Relaxed structures: Pnma Sb2Se3(100) on F-43m BAs(110)

2 cells of Sb2Se3(100) on 6 of BAs(110), with [010] along [1-1-1]; the film is strained by +3.7% and +0.6% in the plane and −1.5% along its normal. The learned potential PET-MAD placed the film on the substrate, for up to three pairs of terminations. DFT then relaxed up to 6 Å on each side of the interface, with the rest of the substrate held and the rest of the film rigid, and the same atoms of each slab alone.

The interface (84 As, 84 B, 32 Sb and 48 Se atoms), relaxed in r2SCAN+rVV10:
248
Lattice="6.7606 4.7805 0 -6.7606 9.5609 0 0 0 60.48" pbc="T T F"
As -0.004 1.116 6.802
As -3.384 5.897 6.802
As -0.004 5.897 6.802
As 3.377 5.897 6.802
As -3.384 10.677 6.802
As -0.004 10.677 6.802
B 1.687 2.119 7.329
B -1.693 6.899 7.329
B 1.687 6.899 7.329
B 5.068 6.899 7.329
B -1.693 11.68 7.329
B 1.687 11.68 7.329
As -1.69 3.611 8.643
As 1.69 3.611 8.643
As 5.07 3.611 8.643
B -0.001 4.776 8.628
B 3.379 4.776 8.628
As -5.071 8.392 8.643
As -1.69 8.392 8.643
As 1.69 8.392 8.643
B -3.381 9.556 8.628
B -0.001 9.556 8.628
B 3.379 9.556 8.628
B -0.001 14.337 8.628
As 0.003 1.188 10.329
B 1.693 2.383 10.346
As -3.378 5.969 10.329
As 0.003 5.969 10.329
As 3.383 5.969 10.329
B -1.688 7.164 10.346
B 1.693 7.164 10.346
B 5.073 7.164 10.346
As -3.378 10.749 10.329
As 0.003 10.749 10.329
B -1.688 11.944 10.346
B 1.693 11.944 10.346
B 0 0 12.022
As -1.69 3.585 12.022
As 1.69 3.585 12.022
As 5.07 3.585 12.022
B -3.38 4.78 12.022
B 0 4.781 12.022
B 3.38 4.78 12.022
As -5.07 8.366 12.022
As -1.69 8.366 12.022
As 1.69 8.366 12.022
B -3.38 9.561 12.022
B 0 9.561 12.022
As 0 1.195 13.712
B -1.69 2.39 13.712
B 1.69 2.39 13.712
As -3.38 5.976 13.712
As 0 5.976 13.712
As 3.38 5.976 13.712
B -5.07 7.171 13.712
B -1.69 7.171 13.712
B 1.69 7.171 13.712
As -3.38 10.756 13.712
As 0 10.756 13.712
B -1.69 11.951 13.712
B 0 0 15.402
As -1.69 3.585 15.402
As 1.69 3.585 15.402
As 5.07 3.585 15.402
B -3.38 4.78 15.402
B 0 4.781 15.402
B 3.38 4.78 15.402
As -5.07 8.366 15.402
As -1.69 8.366 15.402
As 1.69 8.366 15.402
B -3.38 9.561 15.402
B 0 9.561 15.402
As 0 1.195 17.092
B -1.69 2.39 17.092
B 1.69 2.39 17.092
As -3.38 5.976 17.092
As 0 5.976 17.092
As 3.38 5.976 17.092
B -5.07 7.171 17.092
B -1.69 7.171 17.092
B 1.69 7.171 17.092
As -3.38 10.756 17.092
As 0 10.756 17.092
B -1.69 11.951 17.092
B 0 0 18.782
As -1.69 3.585 18.782
As 1.69 3.585 18.782
As 5.07 3.585 18.782
B -3.38 4.78 18.782
B 0 4.781 18.782
B 3.38 4.78 18.782
As -5.07 8.366 18.782
As -1.69 8.366 18.782
As 1.69 8.366 18.782
B -3.38 9.561 18.782
B 0 9.561 18.782
As 0 1.195 20.472
B -1.69 2.39 20.472
B 1.69 2.39 20.472
As -3.38 5.976 20.472
As 0 5.976 20.472
As 3.38 5.976 20.472
B -5.07 7.171 20.472
B -1.69 7.171 20.472
B 1.69 7.171 20.472
As -3.38 10.756 20.472
As 0 10.756 20.472
B -1.69 11.951 20.472
B 0 0 22.162
As -1.69 3.585 22.162
As 1.69 3.585 22.162
As 5.07 3.585 22.162
B -3.38 4.78 22.162
B 0 4.781 22.162
B 3.38 4.78 22.162
As -5.07 8.366 22.162
As -1.69 8.366 22.162
As 1.69 8.366 22.162
B -3.38 9.561 22.162
B 0 9.561 22.162
As 0 1.195 23.853
B -1.69 2.39 23.853
B 1.69 2.39 23.853
As -3.38 5.976 23.853
As 0 5.976 23.853
As 3.38 5.976 23.853
B -5.07 7.171 23.853
B -1.69 7.171 23.853
B 1.69 7.171 23.853
As -3.38 10.756 23.853
As 0 10.756 23.853
B -1.69 11.951 23.853
As 1.69 3.592 25.541
As 5.065 3.588 25.531
B -0.008 4.768 25.535
B 6.753 4.781 25.524
As -5.08 8.372 25.539
As 1.693 8.356 25.547
B -3.383 9.545 25.528
B 0.007 9.548 25.525
B 3.38 9.553 25.53
As -1.697 3.575 25.554
B 3.378 4.785 25.554
As -1.684 8.36 25.556
As -0.003 1.189 27.205
B 1.675 2.372 27.206
As -3.4 6.035 27.215
As 0.004 5.989 27.247
B -5.077 7.203 27.229
B 1.697 7.155 27.235
B 5.067 7.152 27.237
As -3.378 10.771 27.22
As 0.002 10.79 27.208
B -1.684 11.947 27.2
As 3.38 5.966 27.274
B -1.69 7.174 27.263
B -0.03 9.305 28.537
B 3.332 9.321 28.51
B -0.054 4.518 28.624
B -3.405 9.312 28.606
B 0.015 14.302 28.831
As 1.719 3.551 28.937
B 3.42 4.704 28.927
As -1.671 13.065 28.916
As -1.757 3.545 29.034
As 1.655 8.303 29.033
As -5.086 8.268 29.057
As -1.703 8.309 29.104
Se -0.084 1.228 30.512
Se 3.488 5.516 30.808
Sb -4.307 11.249 30.966
Sb 5.484 4.025 31.819
Se -0.407 5.858 31.795
Se 2.979 8.584 32.006
Se -4.978 8.388 32.822
Se -1.438 10.671 32.773
Sb 1.787 6.403 33.204
Se 1.91 2.597 33.354
Sb -1.621 4.1 33.466
Sb -2.039 8.104 33.748
Sb 1.323 10.575 33.832
Se 5.119 5.219 34.138
Se 0.449 7.979 34.934
Sb -2.506 11.747 34.934
Sb -5.912 9.487 35.031
Se -2.881 5.766 35.116
Se -2.861 9.266 35.932
Se 0.346 11.766 35.994
Se -0.946 3.397 36.909
Se 2.434 5.787 36.909
Sb -0.264 6.04 37.674
Sb 3.116 8.431 37.674
Se 2.45 2.186 37.905
Se 5.83 4.576 37.905
Se -3.074 6.403 38.725
Se 0.307 8.793 38.725
Sb -0.015 2.078 39.031
Sb 3.365 4.468 39.031
Sb -2.733 9.528 39.73
Sb 0.647 11.918 39.73
Se 0.34 5.18 40.042
Se 3.721 7.57 40.042
Se -5.175 9.399 40.878
Se -1.795 11.789 40.878
Sb -2.482 5.55 41.102
Sb 0.898 7.94 41.102
Se -1.794 8.198 41.852
Se 1.586 10.588 41.852
Se -0.096 2.217 42.816
Se 3.284 4.607 42.816
Sb 2.59 1.961 43.585
Sb 5.971 4.351 43.585
Se -0.117 5.825 43.811
Se 3.264 8.216 43.811
Se -4.735 8.77 44.639
Se -1.355 11.16 44.639
Sb -1.036 3.541 44.933
Sb 2.344 5.931 44.933
Sb -1.699 8.044 45.645
Sb 1.681 10.435 45.645
Se 1.99 2.823 45.954
Se 5.37 5.213 45.954
Se -2.63 5.775 46.78
Se 0.75 8.165 46.78
Sb -5.345 9.618 47.009
Sb -1.964 12.008 47.009
Se -2.638 9.371 47.765
Se 0.742 11.761 47.765
Se -0.946 3.397 48.723
Se 2.434 5.787 48.723
Sb -0.308 6.041 49.516
Sb 3.073 8.431 49.516
Se 2.446 2.194 49.78
Se 5.826 4.585 49.78
Se -3.071 6.403 50.526
Se 0.309 8.793 50.526
Sb -0.067 2.146 50.867
Sb 3.314 4.536 50.867
Sb -2.876 9.713 51.659
Sb 0.505 12.104 51.659
Se 0.356 5.145 51.842
Se 3.736 7.535 51.842
Sb -2.544 5.648 52.917
Sb 0.836 8.038 52.917
Se -5.237 9.47 52.903
Se -1.856 11.86 52.903
Se -1.815 8.22 53.713
Se 1.565 10.61 53.713

The strained slab of Pnma Sb2Se3(100) alone (32 Sb and 48 Se atoms), relaxed in r2SCAN+rVV10:
80
Lattice="6.7606 4.7805 0 -6.7606 9.5609 0 0 0 35.84" pbc="T T F"
Se -0.169 2.237 6.587
Se 3.211 4.627 6.587
Sb 2.489 2.056 7.38
Sb 5.869 4.446 7.38
Se -0.2 5.864 7.399
Se 3.18 8.254 7.399
Se -4.776 8.744 8.439
Se -1.396 11.134 8.439
Sb -1.219 3.715 8.642
Sb 2.162 6.105 8.642
Sb -1.791 8.112 9.398
Sb 1.59 10.502 9.398
Se 1.965 2.802 9.774
Se 5.345 5.192 9.774
Se -2.666 5.767 10.47
Se 0.715 8.157 10.47
Sb -5.429 9.601 10.784
Sb -2.048 11.991 10.784
Se -2.661 9.335 11.559
Se 0.719 11.725 11.559
Se -0.968 3.426 12.476
Se 2.412 5.816 12.476
Sb -0.286 6.07 13.242
Sb 3.094 8.46 13.242
Se 2.428 2.216 13.473
Se 5.808 4.606 13.473
Se -3.096 6.433 14.293
Se 0.284 8.823 14.293
Sb -0.037 2.107 14.599
Sb 3.343 4.498 14.599
Sb -2.755 9.557 15.297
Sb 0.625 11.947 15.297
Se 0.318 5.209 15.609
Se 3.699 7.6 15.609
Se -5.197 9.429 16.446
Se -1.817 11.819 16.446
Sb -2.504 5.58 16.67
Sb 0.876 7.97 16.67
Se -1.816 8.227 17.42
Se 1.564 10.617 17.42
Se -0.118 2.247 18.384
Se 3.262 4.637 18.384
Sb 2.568 1.99 19.153
Sb 5.948 4.38 19.153
Se -0.139 5.855 19.378
Se 3.242 8.245 19.378
Se -4.757 8.799 20.207
Se -1.377 11.19 20.207
Sb -1.058 3.57 20.501
Sb 2.322 5.96 20.501
Sb -1.722 8.074 21.212
Sb 1.659 10.464 21.212
Se 1.967 2.853 21.522
Se 5.348 5.243 21.522
Se -2.652 5.805 22.347
Se 0.728 8.195 22.347
Sb -5.367 9.648 22.577
Sb -1.986 12.038 22.577
Se -2.66 9.4 23.333
Se 0.72 11.79 23.333
Se -0.968 3.426 24.29
Se 2.412 5.816 24.29
Sb -0.33 6.071 25.083
Sb 3.051 8.461 25.083
Se 2.424 2.224 25.348
Se 5.804 4.614 25.348
Se -3.093 6.432 26.093
Se 0.287 8.822 26.093
Sb -0.089 2.175 26.435
Sb 3.292 4.566 26.435
Sb -2.898 9.743 27.227
Sb 0.482 12.133 27.227
Se 0.334 5.175 27.41
Se 3.714 7.565 27.41
Sb -2.567 5.677 28.485
Sb 0.814 8.067 28.485
Se -5.259 9.499 28.471
Se -1.878 11.889 28.471
Se -1.837 8.249 29.28
Se 1.543 10.64 29.28
